Relaxed surfaces of AlZnCu2Pt4 (P4/mmm)

Miller indices refer to the conventional cell with roughly a = 3.9 Å, c = 7.1 Å. A slab's termination, or an adsorbate's site, needn't be the most stable one. Unless it was free, the lattice is the bulk crystal's, which may come from another functional.

A (112) slab with O added as an adsorbate (Al4Cu8OPt16Zn4), relaxed in RPBE with the first 16 atoms held:
33
Lattice="5.6919 0 0 0 9.1441 0 0 0 20.9576" pbc="T T F"
Zn 0 2.866 5.779
Cu 0 7.488 5.751
Cu 2.846 2.898 5.852
Al 2.846 7.462 5.92
Pt 1.434 0.573 5.975
Pt 4.258 0.573 5.975
Pt 1.407 5.25 6.001
Pt 4.285 5.25 6.001
Pt 1.424 3.297 8.103
Pt 4.268 3.297 8.103
Pt 1.405 7.79 8.071
Pt 4.287 7.79 8.071
Cu 0 1.004 8.177
Zn 2.846 0.985 8.164
Al 0 5.563 8.159
Cu 2.846 5.557 8.185
Cu 2.825 8.425 10.238
Al 2.882 3.858 10.291
Cu 5.655 3.861 10.261
Pt 1.405 6.116 10.337
Zn 0.016 8.449 10.261
Pt 4.266 1.607 10.397
Pt 4.243 6.126 10.378
Pt 1.449 1.672 10.458
Pt 1.439 4.119 12.388
Pt 4.26 8.691 12.402
Pt 4.258 4.297 12.472
Pt 1.421 8.772 12.464
Cu 0.053 6.484 12.606
Al 0.028 1.786 12.659
Zn 2.797 6.493 12.707
Cu 2.851 1.847 12.799
O 4.472 2.558 13.701

A (112) slab with O added as an adsorbate (Al4Cu8OPt16Zn4), relaxed in RPBE with the first 16 atoms held:
33
Lattice="5.6919 0 0 0 9.1441 0 0 0 20.9576" pbc="T T F"
Zn 0 2.866 5.779
Cu 0 7.488 5.751
Cu 2.846 2.898 5.852
Al 2.846 7.462 5.92
Pt 1.434 0.573 5.975
Pt 4.258 0.573 5.975
Pt 1.407 5.25 6.001
Pt 4.285 5.25 6.001
Pt 1.424 3.297 8.103
Pt 4.268 3.297 8.103
Pt 1.405 7.79 8.071
Pt 4.287 7.79 8.071
Cu 0 1.004 8.177
Zn 2.846 0.985 8.164
Al 0 5.563 8.159
Cu 2.846 5.557 8.185
Cu 2.851 8.429 10.229
Zn 0.011 8.465 10.243
Cu 0.024 3.866 10.254
Al 2.862 3.856 10.262
Pt 4.283 6.112 10.346
Pt 1.441 1.619 10.401
Pt 4.257 1.628 10.444
Pt 1.441 6.172 10.418
Pt 4.283 3.983 12.424
Pt 1.486 4.081 12.402
Pt 4.287 8.627 12.403
Pt 1.439 8.443 12.46
Al 5.649 1.819 12.638
Cu 5.64 6.278 12.641
Zn 2.934 6.309 12.747
Cu 2.856 1.768 12.806
O 1.235 1.055 13.659
